Relaxed structures: IrSb on amorphous Al2O3

The learned potential PET-MAD made the oxide and the electrode by melting and quenching. DFT then relaxed the atoms toward forces of 0.1 eV/Å.

A periodic stack of oxide and electrode (Al58Ir28O87Sb28), relaxed in r2SCAN:
201
Lattice="10.5 0 0 0 10.5 0 0 0 28.3443" pbc="T T T"
O 8.58 2.386 0.15
O 0.487 6.691 0.288
O 6.098 6.685 0.322
O 8.51 8.303 0.309
Al 1.258 3.031 0.448
O 8.716 5.802 0.514
Al 8.124 10.115 0.459
O 4.03 10.195 0.458
Al 4.364 1.33 0.729
O 3.051 2.559 0.669
Al 4.797 5.755 1.041
O 1.46 9.443 1.044
O 10.362 3.981 1.102
Al 7.131 7.733 1.237
O 0.649 1.49 1.413
O 3.192 6.391 1.38
O 6.653 9.362 1.49
Al 10.146 5.648 1.671
Al 8.861 2.301 1.91
O 8.267 0.604 1.973
O 5.535 1.419 2.037
O 7.535 3.441 2.444
O 5.486 4.989 2.419
Al 6.613 0.083 2.755
O 7.088 7.009 2.848
Al 1.683 9.51 2.76
O 0.824 6.258 2.876
Al 7.377 5.161 3.032
Al 2.522 6.525 2.991
Al 0.673 1.296 3.196
Al 6.14 2.609 3.19
O 9.111 5.514 3.272
O 2.372 0.524 3.403
O 9.88 2.495 3.372
O 0.09 10.05 3.475
O 2.451 8.178 3.654
O 3.045 5.15 3.937
O 5.757 9.453 4.024
O 6.907 1.297 4.141
Al 4.87 4.947 4.097
O 4.794 3.148 4.18
Al 6.305 7.76 4.233
Al 10.326 6.171 4.371
O 6.714 4.756 4.648
O 4.941 6.693 4.639
O 1.071 1.957 5.045
Al 10.216 3.083 5.005
Al 10.278 9.512 5.131
Al 2.313 0.755 5.187
O 0.508 4.714 5.243
O 0.147 7.738 5.162
Al 2.13 8.22 5.482
Al 2.297 4.9 5.557
Al 5.035 10.05 5.586
O 3.97 0.992 5.729
O 7.293 7.84 5.663
Al 7.513 1.333 5.803
O 8.699 2.773 5.839
O 1.438 9.83 5.813
Al 4.597 2.678 5.886
O 8.9 10.296 5.894
O 3.893 8.761 6.029
Al 7.417 4.045 6.147
O 2.567 6.597 6.105
O 3.409 3.854 6.325
Al 4.321 7.048 6.305
O 6.28 2.68 6.449
O 6.473 10.468 6.53
Al 7.729 9.222 6.732
O 8.053 5.324 7.051
Al 7.196 6.791 7.3
O 5.472 6.55 7.411
O 7.883 8.203 8.087
Sb 3.463 2.629 9.567
Sb 2.802 6.451 9.562
Sb 7.477 2.113 9.817
Sb 10.404 7.488 9.929
Sb 1.016 0.63 10.08
Sb 4.017 9.365 10.083
Sb 6.135 5.439 10.233
Sb 10.017 3.993 10.268
Ir 5.278 1.109 10.661
Ir 3.625 4.649 11.207
Sb 7.932 9.624 11.307
Ir 4.634 7.248 11.399
Ir 1.9 8.26 11.439
Ir 1.606 2.867 11.475
Ir 9.509 1.53 11.559
Ir 1.051 5.659 11.586
Ir 7.853 3.848 11.876
Ir 2.773 0.289 12.105
Sb 5.338 3.076 12.259
Ir 9.79 7.786 12.413
Ir 5.366 9.619 12.442
Sb 7.677 6.296 12.811
Ir 7.121 1.14 12.87
Sb 0.306 10.165 13.007
Sb 3.695 5.78 13.543
Ir 9.962 5.358 13.796
Ir 1.488 7.069 13.834
Sb 9.367 2.82 13.895
Ir 5.715 7.445 13.979
Ir 4.571 1.236 14.064
Sb 2.225 2.472 14.058
Sb 3.309 8.982 14.183
Sb 6.94 9.792 14.696
Ir 8.706 7.861 15.03
Sb 6.129 3.132 15.147
Ir 0.29 1.112 15.334
Ir 2.001 4.771 15.366
Ir 8.094 1.455 15.733
Ir 0.749 8.955 15.659
Ir 4.874 5.303 15.847
Ir 2.818 0.308 16.056
Sb 0.096 6.329 16.17
Ir 4.887 8.645 16.362
Ir 3.642 2.84 16.546
Ir 9.973 3.728 16.468
Sb 6.787 6.861 16.499
Ir 5.475 0.8 16.641
Sb 9.136 9.753 16.944
Sb 1.29 2.12 17.6
Sb 2.535 8.738 17.596
Ir 6.139 3.594 17.696
Sb 3.142 5.161 17.744
Sb 8.375 2.225 18.216
Sb 8.257 5.105 18.287
Sb 6.209 9.589 18.459
Sb 4.618 1.895 18.864
O 1.932 5.941 20.948
O 9.581 7.352 20.975
O 4.713 4.417 21.223
O 7.831 4.507 21.282
O 6.553 6.934 21.501
O 6.046 1.83 21.576
Al 6.313 5.236 21.551
Al 0.536 6.704 21.62
Al 3.301 5.386 21.792
O 7.146 9.229 21.836
Al 8.2 7.801 21.872
Al 6.522 0.309 22.287
Al 5.268 3.092 22.434
Al 5.579 8.191 22.421
Al 8.981 4.311 22.479
O 3.97 6.945 22.577
O 10.455 5.198 22.657
O 4.888 9.876 22.7
O 1.122 7.756 22.971
O 2.682 4.329 23.207
O 5.915 4.649 23.314
O 8.798 7.478 23.605
O 7.294 0.722 23.74
O 4.392 2.162 23.689
O 8.814 3.274 23.752
Al 4.104 0.294 23.944
Al 2.647 7.243 23.86
Al 1.087 4.798 23.966
O 6.178 7.639 23.998
O 2.428 0.841 24.331
Al 2.733 2.746 24.333
Al 5.535 6.024 24.388
Al 8.021 2.006 24.547
Al 10.414 7.575 24.474
O 1.061 3.227 24.748
O 3.006 8.777 24.834
O 1.265 6.315 24.853
O 3.949 6.378 25.086
Al 7.709 7.563 25.07
O 0.135 9.332 25.066
Al 1.752 10 25.279
O 4.981 0.368 25.494
O 9.383 1.356 25.523
O 7.765 9.275 25.691
Al 5.088 2.107 25.775
O 6.793 2.488 25.753
O 6.737 6.077 25.754
O 3.612 3.089 25.868
Al 10.431 2.742 26.029
Al 9.293 10.142 25.981
O 9.33 7.227 26.053
Al 3.965 7.811 26.078
Al 6.23 9.904 26.367
O 9.682 4.17 26.585
O 5.366 8.48 26.704
O 1.868 10.199 27.01
Al 6.288 5.51 27.323
O 0.853 2.046 27.361
O 2.845 7.64 27.442
O 7.016 0.431 27.597
Al 7.012 2.299 27.581
Al 3.589 3.566 27.585
O 5.129 2.236 27.665
O 9.649 10.287 27.729
O 7.109 4.102 27.796
O 4.614 4.99 27.795
Al 9.475 7.095 27.792
O 2.065 4.507 27.898
Al 8.894 4.132 28.101
Al 2.106 6.222 28.217
Al 2.763 9.261 28.213
Al 0.698 0.435 28.257

A periodic stack of oxide and electrode (Al58Ir28O87Sb28), relaxed in r2SCAN:
201
Lattice="10.5 0 0 0 10.5 0 0 0 28.2981" pbc="T T T"
O 9.859 0.872 0.049
O 2.28 1.64 0.318
O 7.077 2.379 0.305
O 6.764 7.45 0.567
Al 2.084 7.834 0.788
O 2.105 9.66 0.751
Al 8.194 1.103 0.855
O 4.027 7.879 1.007
Al 0.226 9.824 0.993
O 5.044 3.544 1.101
Al 6.868 4.061 1.167
O 0.208 3.043 1.258
Al 1.324 4.531 1.324
O 2.145 6.233 1.588
Al 2.328 0.658 1.737
O 0.419 8.144 1.72
O 10.275 5.252 2.028
O 6.549 5.475 2.34
Al 7.108 7.129 2.31
O 8.56 0.52 2.423
O 0.756 0.357 2.487
Al 4.064 3.199 2.526
O 7.881 3.502 2.5
Al 9.617 3.667 2.498
O 2.553 4.096 2.696
Al 4.389 8.072 2.71
O 3.603 1.434 2.799
Al 10.381 6.841 2.75
O 6.087 8.361 3.113
Al 2.555 5.795 3.23
O 8.668 7.219 3.151
Al 9.876 0.838 3.501
O 3.527 9.318 3.635
O 4.016 6.632 3.693
O 9.948 2.6 3.883
O 5.068 3.664 3.917
Al 6.933 4.432 3.904
O 1.111 6.402 4.019
Al 4.101 0.433 4.155
O 5.814 0.33 4.643
O 8.848 4.982 4.589
Al 6.313 9.104 4.777
O 6.638 6.034 4.893
Al 8.349 6.706 4.927
O 9.756 0.015 5.051
O 7.316 3.077 5.135
Al 9.084 3.378 5.251
Al 4.983 6.495 5.27
O 7.77 8.47 5.421
O 2.608 2.91 5.504
Al 4.204 3.697 5.503
Al 3.243 8.862 5.492
O 4.948 8.259 5.635
O 3.265 0.139 5.738
Al 6.467 1.67 5.792
Al 0.961 6.533 5.827
O 9.845 7.296 5.793
Al 9.388 8.995 6.014
O 4.194 5.267 6.118
O 2.105 7.81 6.101
O 4.879 2.253 6.381
O 10.018 2.548 6.519
O 0.908 4.964 6.521
O 7.654 0.939 6.734
Al 9.378 0.865 6.714
Al 3.183 1.632 6.69
Al 1.206 3.293 6.704
O 9.772 9.845 7.467
O 1.967 2.121 7.791
Sb 7.105 3.219 9.661
Sb 6.213 7.058 9.683
Sb 8.268 10.488 9.907
Sb 1.537 9.609 10.047
Sb 10.422 3.164 10.121
Sb 3.021 6.34 10.1
Sb 3.944 2.155 10.265
Sb 9.238 6.566 10.607
Ir 0.047 0.809 11.343
Ir 6.177 0.995 11.301
Ir 7.07 5.201 11.336
Ir 7.375 8.628 11.516
Ir 3.739 4.484 11.816
Ir 2.779 0.511 11.924
Ir 8.493 2.782 11.916
Ir 1.765 3.015 11.871
Ir 1.048 5.738 11.94
Ir 4.999 6.924 11.988
Ir 2.379 8.109 11.993
Ir 10.199 8.58 12.073
Sb 4.888 9.462 12.463
Sb 5.89 3.207 12.682
Sb 8.533 0.176 12.872
Ir 10.34 3.802 13.417
Ir 0.989 1.431 13.77
Ir 7.931 4.544 13.876
Sb 2.726 5.761 13.983
Sb 9.88 6.471 13.997
Sb 1.127 9.324 14.199
Sb 5.816 6.076 14.348
Ir 3.567 8.218 14.434
Sb 3.424 1.399 14.57
Ir 4.448 3.842 14.797
Ir 1.74 3.704 15.241
Sb 7.609 8.835 15.237
Sb 6.47 1.245 15.301
Sb 9.857 1.731 15.713
Ir 7.957 6.271 16.042
Ir 1.134 6.211 16.14
Ir 9.977 8.362 16.062
Ir 6.923 3.775 16.23
Ir 9.669 4.23 16.172
Ir 5.495 7.768 16.312
Ir 4.224 10.091 16.327
Ir 1.755 1.317 16.653
Ir 8.311 0.176 17.063
Sb 2.948 7.839 17.102
Sb 4.524 3.817 17.48
Ir 5.854 1.533 17.731
Sb 1.258 3.707 17.79
Sb 0.25 10.006 17.926
Sb 9.756 6.525 17.982
Sb 6.405 6.008 18.116
Sb 8.199 2.697 18.263
Sb 6.356 9.42 18.31
Sb 3.434 0.74 18.497
Al 3.29 0.498 21.26
O 4.623 1.784 21.254
O 7.754 8.416 21.264
O 7.544 0.887 21.383
O 2.158 9.725 21.479
O 9.987 3.322 21.606
O 9.95 0.551 21.702
O 2.243 1.997 21.733
O 4.639 4.441 21.672
Al 8.922 1.991 21.884
Al 8.569 9.817 21.889
Al 5.897 0.875 22.011
O 4.761 9.973 21.97
Al 3.698 3.067 22.083
Al 7.346 7.148 22.319
Al 0.706 9.978 22.295
Al 1.018 3.122 22.369
O 5.514 7.158 22.398
O 10.037 8.714 22.639
O 2.207 4.374 22.737
O 7.276 5.297 22.651
Al 5.468 5.421 22.721
Al 4.628 8.569 22.978
O 8.354 2.527 23.547
O 8.185 10.084 23.648
O 6.08 1.405 23.66
Al 8.185 4.292 23.837
O 3.929 2.892 23.943
O 7.933 7.426 23.965
O 1.053 10.419 24.046
O 0.66 2.692 24.122
O 3.205 8.519 24.1
Al 3.193 4.476 24.17
Al 9.228 8.657 24.232
O 4.749 5.374 24.406
Al 7.697 1.066 24.526
O 5.574 8.915 24.473
O 9.595 4.897 24.739
Al 1.704 9.01 24.877
Al 0.402 1.22 25.03
Al 5.052 1.955 25.008
O 0.233 8.093 25.188
Al 6.889 8.072 25.231
Al 0.509 4.026 25.255
O 7.269 4.407 25.411
O 2.071 4.895 25.489
Al 4.152 9.385 25.494
O 3.988 0.67 25.595
O 9.283 0.815 25.619
O 6.569 1.085 25.981
Al 5.615 5.043 25.974
O 8.261 8.87 25.978
O 1.377 1.505 26.443
O 5.057 3.325 26.423
O 6.469 6.744 26.377
O 2.535 9.443 26.385
Al 8.757 4.603 26.477
O 10.146 3.501 26.769
Al 0.051 7.567 26.861
O 9.298 6.34 27.043
O 5.21 8.959 26.959
Al 8.993 10.191 27.01
Al 2.86 0.665 27.107
Al 2.567 5.508 27.122
O 4.3 5.965 27.183
Al 6.036 0.013 27.276
O 1.633 7.023 27.482
Al 7.696 6.602 27.667
O 10.151 9.023 27.747
Al 0.692 2.395 27.938
Al 5.111 7.446 27.915
O 4.689 0.9 28.033
Al 5.376 2.515 27.978
O 1.91 4.199 28.03
O 7.555 4.869 28.003
O 7.549 10.291 28.128

A periodic stack of oxide and electrode (Al58Ir28O87Sb28), relaxed in r2SCAN:
201
Lattice="10.5 0 0 0 10.5 0 0 0 28.4083" pbc="T T T"
O 8.746 8.825 0.088
O 0.609 0.353 0.349
O 6.41 0.431 0.423
O 8.62 2.159 0.517
O 6.148 7.82 0.491
Al 7.054 9.28 0.72
Al 6.891 6.272 0.761
Al 9.82 7.599 0.838
Al 10.13 1.509 1.116
Al 3.826 6.394 1.385
Al 2.707 1.875 1.535
O 5.411 5.444 1.511
Al 2.302 9.146 1.549
O 8.442 6.781 1.697
Al 7.479 1.281 1.81
O 0.821 8.024 1.832
O 1.007 2.299 2.115
O 3.654 3.221 2.157
O 2.752 0.248 2.324
O 3.585 8.018 2.292
O 6.448 2.561 2.351
O 2.546 5.612 2.413
O 7.322 9.948 2.392
Al 5.372 3.874 2.513
O 9.247 1.14 2.645
Al 1.364 6.772 3.089
Al 8.601 6.354 3.375
Al 2.915 4.124 3.53
O 10.349 5.945 3.535
Al 0.06 1.74 3.61
O 7.598 5.027 3.865
O 4.595 4.607 3.99
Al 7.206 9.304 3.993
Al 2.722 0.621 4.082
Al 3.933 8.144 4.134
O 8.434 7.952 4.212
O 5.802 8.267 4.325
O 2.039 7.755 4.401
O 0.985 0.467 4.511
O 3.044 2.32 4.49
O 10.136 3.074 4.619
O 1.813 4.821 4.775
O 3.719 9.857 4.751
Al 0.025 4.804 4.959
O 7.198 0.088 5.285
O 4.187 6.93 5.549
Al 7.644 4.731 5.59
Al 4.729 5.228 5.61
O 5.75 2.813 5.704
O 9.158 5.807 5.829
Al 8.952 7.603 5.88
Al 4.064 2.528 5.987
Al 5.843 7.565 6.036
Al 1.586 7.826 6.138
O 10.395 8.563 6.106
O 6.308 5.751 6.221
Al 0.572 10.253 6.156
Al 7.027 1.784 6.25
Al 9.929 2.67 6.416
O 8.209 3.165 6.35
O 3.643 4.194 6.591
Al 2.002 4.841 6.614
Al 3.762 10.012 6.569
O 7.506 8.187 6.709
O 10.178 1.036 6.82
O 0.486 3.995 6.783
O 2.092 9.431 6.757
O 3.733 1.159 6.936
Al 6.828 9.836 6.94
O 5.201 9.057 6.965
O 1.705 6.442 7.083
O 7.006 0.839 7.713
Sb 3.648 3.264 9.943
Sb 0.111 4.496 10.319
Sb 8.96 0.984 10.437
Sb 7.147 7.01 10.373
Sb 2.031 0.217 10.717
Sb 6.862 4.053 10.896
Sb 3.681 7.408 11
Sb 5.779 9.888 11.232
Sb 9.801 8.665 11.3
Ir 1.563 2.629 11.508
Ir 2.91 5.047 11.706
Ir 4.237 1.59 11.834
Ir 6.889 1.619 11.995
Ir 8.776 5.632 12.04
Ir 9.372 2.927 12.122
Ir 5.526 6.031 12.327
Ir 3.487 9.616 12.622
Ir 0.163 0.479 12.674
Ir 7.49 8.167 12.697
Sb 0.804 6.003 12.859
Sb 4.533 3.711 13.239
Sb 8.159 0.063 13.603
Ir 7.316 3.773 13.587
Ir 2.974 7.146 13.668
Sb 1.162 2.705 14.074
Sb 5.356 8.126 14.255
Sb 1.214 9.068 14.28
Ir 9.744 4.614 14.474
Sb 8.806 7.068 14.675
Ir 5.96 1.901 14.768
Sb 3.67 0.406 14.918
Ir 9.226 2.026 14.928
Ir 3.404 2.949 15.45
Sb 2.78 5.561 15.697
Sb 6.804 5.055 15.813
Ir 5.797 10.013 16.195
Ir 10.092 0.33 16.631
Ir 7.083 7.654 16.618
Ir 10.082 8.242 16.587
Ir 4.161 7.647 16.683
Ir 2.035 9.591 16.743
Ir 7.575 1.372 16.757
Ir 0.46 5.4 16.777
Ir 1.025 2.676 16.875
Ir 8.815 3.778 16.887
Ir 5.022 1.883 17.254
Ir 4.709 4.742 17.311
Sb 1.781 7.319 18.097
Sb 8.126 9.706 18.069
Sb 8.893 6.428 18.191
Sb 4.218 10.009 18.302
Sb 6.777 3.273 18.528
Sb 1.136 0.688 18.622
Sb 3.116 3.097 18.6
Sb 5.527 6.772 18.688
Sb 10.498 3.928 18.907
O 9.339 1.244 20.678
Al 8.656 10.172 21.144
O 10.322 9.421 21.407
Al 8.26 2.261 21.594
O 2.657 9.977 21.572
O 7.02 3.537 21.721
O 3.257 6.799 21.712
O 4.806 1.572 21.834
O 6.825 6.121 21.802
O 1.405 1.93 21.94
O 5.271 8.96 21.908
Al 1.08 0.049 22.013
O 7.346 0.689 21.96
O 9.648 6.231 22.05
O 8.093 8.635 22.039
O 3.704 3.8 22.145
Al 3.453 8.501 22.093
Al 3.142 2.017 22.287
Al 5.423 3.225 22.311
O 9.359 3.524 22.264
Al 8.181 5.096 22.27
Al 6.561 7.735 22.293
Al 9.762 7.96 22.273
Al 5.721 0.141 22.4
Al 2.962 5.388 22.68
Al 0.5 3.254 22.802
O 1.25 4.878 23.057
O 0.855 10.36 23.749
Al 10.34 5.934 23.845
O 0.214 7.713 23.804
O 3.13 8.363 23.847
O 3.107 1.603 24.012
O 5.507 0.182 24.131
O 5.542 3.092 24.07
O 8.448 5.505 24.052
O 6.158 7.554 24.059
O 3.895 5.64 24.248
O 0.506 2.648 24.45
Al 4.395 7.355 24.609
Al 1.578 1.1 24.835
Al 1.419 8.788 24.782
Al 4.67 1.681 24.913
Al 7.251 6.425 25.011
Al 4.916 4.408 25.139
O 0.188 5.411 25.608
Al 5.762 9.781 25.678
O 6.045 5.495 25.79
O 2.213 10.148 25.787
O 3.985 3.157 25.96
Al 0.389 3.524 26.023
O 2.045 7.438 26.052
O 4.671 8.355 26.101
O 8.447 7.048 26.197
O 7.369 9.572 26.185
O 4.986 0.715 26.411
O 10.455 9.27 26.361
O 1.35 1.88 26.553
Al 8.8 8.777 26.664
O 9.308 3.745 26.806
Al 9.246 5.605 26.948
Al 2.753 2.84 27.114
Al 1.51 6.061 27.067
O 1.732 4.275 27.175
Al 3.28 8.1 27.155
Al 1.206 10.223 27.251
O 6.289 2.926 27.598
Al 5.373 1.525 27.909
Al 7.898 3.399 27.866
O 10.478 6.449 28.027
O 7.857 5.185 28.158
O 3.11 6.601 28.171
O 2.539 9.275 28.23
O 3.543 1.88 28.379

A periodic stack of oxide and electrode (Al58Ir28O87Sb28), relaxed in r2SCAN:
201
Lattice="10.5 0 0 0 10.5 0 0 0 28.0521" pbc="T T T"
O 8.253 5.974 0.053
O 7.642 0.432 0.285
Al 4.267 5.281 0.537
O 7.531 2.9 0.715
Al 6.997 7.186 0.684
O 4.757 3.526 0.766
O 5.24 6.671 0.828
O 2.551 5.432 1.028
O 3.095 8.663 1.142
O 3.964 0.871 1.158
O 0.005 6.558 1.339
Al 1.442 7.786 1.28
Al 2.306 10.34 1.324
Al 0.159 2.256 1.449
O 6.328 8.701 1.658
Al 6.262 3.32 1.816
Al 7.879 0.988 1.909
O 0.975 3.672 1.966
Al 4.638 8.179 1.983
O 0.794 9.334 2.01
O 1.554 1.295 2.063
O 7.759 6.867 2.346
O 9.305 1.917 2.519
O 6.326 1.635 2.619
Al 1.518 5.278 2.562
O 8.535 9.977 2.656
Al 4.727 0.893 2.756
Al 9.435 6.461 2.764
O 6.082 4.615 2.912
O 1.93 7.022 2.896
Al 7.533 8.579 2.968
Al 2.113 2.673 3.194
O 4.548 9.707 3.169
O 4.538 7.157 3.53
Al 10.201 9.451 3.452
O 2.696 4.359 3.612
O 10.445 5.363 3.705
O 3.691 1.915 3.753
O 9.281 7.918 3.863
Al 5.795 5.939 3.986
Al 9.741 1.818 4.207
Al 2.672 7.519 4.42
O 0.891 2.36 4.458
O 6.813 8.557 4.635
O 9.887 0.147 4.753
Al 5.17 9.301 4.79
O 1.218 8.713 4.867
O 8.368 2.445 5.116
Al 3.279 4.742 5.243
O 7.25 6.011 5.163
O 5.406 0.495 5.349
Al 0.392 5.406 5.426
Al 8.284 7.505 5.441
Al 4.082 1.885 5.544
O 4.939 5.263 5.458
O 2.116 6.092 5.484
O 3.664 8.678 5.533
Al 6.831 1.554 5.812
O 5.669 2.862 5.921
O 2.612 0.883 6.133
O 2.958 3.266 6.108
Al 6.501 4.495 6.089
O 9.884 6.645 6.102
Al 2.288 9.677 6.109
Al 1.353 2.366 6.226
O 0.208 3.948 6.373
Al 0.171 8.186 6.363
Al 9.269 0.135 6.509
O 9.027 8.867 6.455
Al 9.152 3.074 6.716
O 10.295 1.596 6.911
O 7.752 0.773 7.003
O 7.8 4.06 7.157
O 1.203 9.132 7.355
Sb 2.301 2.585 9.586
Sb 2.88 9.629 9.616
Sb 2.963 6.55 9.697
Sb 9.73 6.41 9.919
Sb 9.726 9.722 9.923
Sb 9.774 2.572 10.17
Sb 6.244 3.818 10.305
Sb 6.325 7.301 10.391
Ir 0.947 4.591 10.832
Ir 3.72 4.302 10.909
Ir 1.153 8.122 11.016
Ir 1.16 0.565 11.098
Sb 6.63 0.382 11.381
Ir 4.055 8.252 11.608
Ir 7.916 5.457 11.74
Ir 8.575 8.177 11.73
Ir 7.909 2.648 12.078
Ir 2.504 6.131 12.413
Sb 3.461 0.206 12.475
Ir 9.234 0.303 12.47
Ir 5.249 5.804 12.524
Ir 0.262 2.577 12.647
Ir 5.033 2.462 12.656
Sb 2.643 3.594 13.197
Sb 10.076 5.088 13.245
Sb 0.292 8.746 13.4
Sb 6.566 7.843 13.451
Ir 7.062 0.844 13.899
Sb 6.732 4.145 13.881
Sb 3.455 7.306 14.486
Ir 8.437 9.285 14.51
Ir 4.794 9.536 14.497
Ir 8.958 3.056 14.658
Sb 0.601 1.163 14.834
Ir 0.94 6.705 14.853
Sb 4.827 1.748 15.206
Ir 5.214 5.622 15.369
Ir 1.986 9.51 15.448
Sb 1.872 4.504 15.934
Ir 6.488 7.812 16.131
Ir 9.097 7.282 16.213
Ir 6.816 0.079 16.497
Ir 6.732 3.181 16.489
Ir 9.807 10.069 16.618
Sb 9.008 4.674 16.741
Ir 0.242 2.621 16.902
Ir 2.905 1.229 16.951
Ir 4.102 3.833 16.984
Sb 4.35 9.416 17.141
Sb 0.886 7.888 17.263
Sb 6.026 5.471 17.848
Sb 8.432 1.671 17.966
Sb 7.954 8.734 18.135
Sb 5.266 1.71 18.355
Sb 1.017 0.299 18.472
Sb 2.159 3.195 18.698
O 8.932 6.293 20.494
O 9.993 0.895 21.102
Al 9.626 7.556 21.451
O 0.661 8.539 21.505
O 2.405 0.554 21.594
Al 8.456 5.066 21.596
Al 0.747 10.352 21.593
O 7.247 2.067 21.678
O 9.586 3.681 21.846
Al 8.936 1.95 21.915
O 6.747 4.761 21.878
O 4.369 3.214 22.027
Al 2.975 2.079 22.178
Al 6.12 3.163 22.329
O 8.505 8.537 22.303
O 0.262 6.235 22.416
O 5.707 7.613 22.396
O 1.994 3.562 22.49
Al 0.49 4.427 22.644
O 2.863 6.178 22.839
Al 1.557 7.501 22.792
Al 3.542 4.538 23.029
O 3.006 8.611 22.971
Al 6.983 8.749 23.083
Al 6.636 6.188 23.159
O 8.407 5.854 23.272
O 0.845 0.001 23.423
Al 4.208 7.32 23.359
Al 2.621 10.218 23.565
O 8.909 1.447 23.705
O 5.094 5.441 23.663
O 6.465 10.257 23.666
O 3.453 1.283 23.766
O 6.047 2.527 24.104
Al 9.863 6.337 24.245
Al 7.215 1.157 24.262
O 0.117 4.659 24.345
O 6.939 7.595 24.482
O 0.64 7.672 24.454
Al 10.302 0.795 24.552
O 3.665 3.882 24.742
Al 4.417 2.3 24.824
O 4.325 7.207 25.204
O 2.574 9.617 25.32
O 0.475 2.201 25.474
Al 4.541 5.386 25.458
Al 10.236 3.798 25.801
O 9.212 6.255 25.893
Al 5.936 7.702 25.919
Al 1.018 8.756 25.864
O 7.495 0.917 26.024
O 0.044 10.278 25.997
O 6.172 5.677 26.231
O 8.524 3.581 26.307
O 4.283 1.508 26.434
Al 7.847 5.258 26.543
O 5.23 9.482 26.544
Al 3.659 10.258 26.532
Al 0.901 1.221 26.931
O 3.597 5.08 26.948
O 0.437 4.815 27.125
Al 6.887 9.997 27.083
O 7.166 8.212 27.207
Al 8.193 2.017 27.381
O 0.817 7.767 27.388
O 2.164 0.11 27.591
O 2.165 2.715 27.632
Al 2.046 4.479 27.647
Al 10.038 6.399 27.57
O 10.027 1.806 27.926
Al 3.812 2.192 28.035
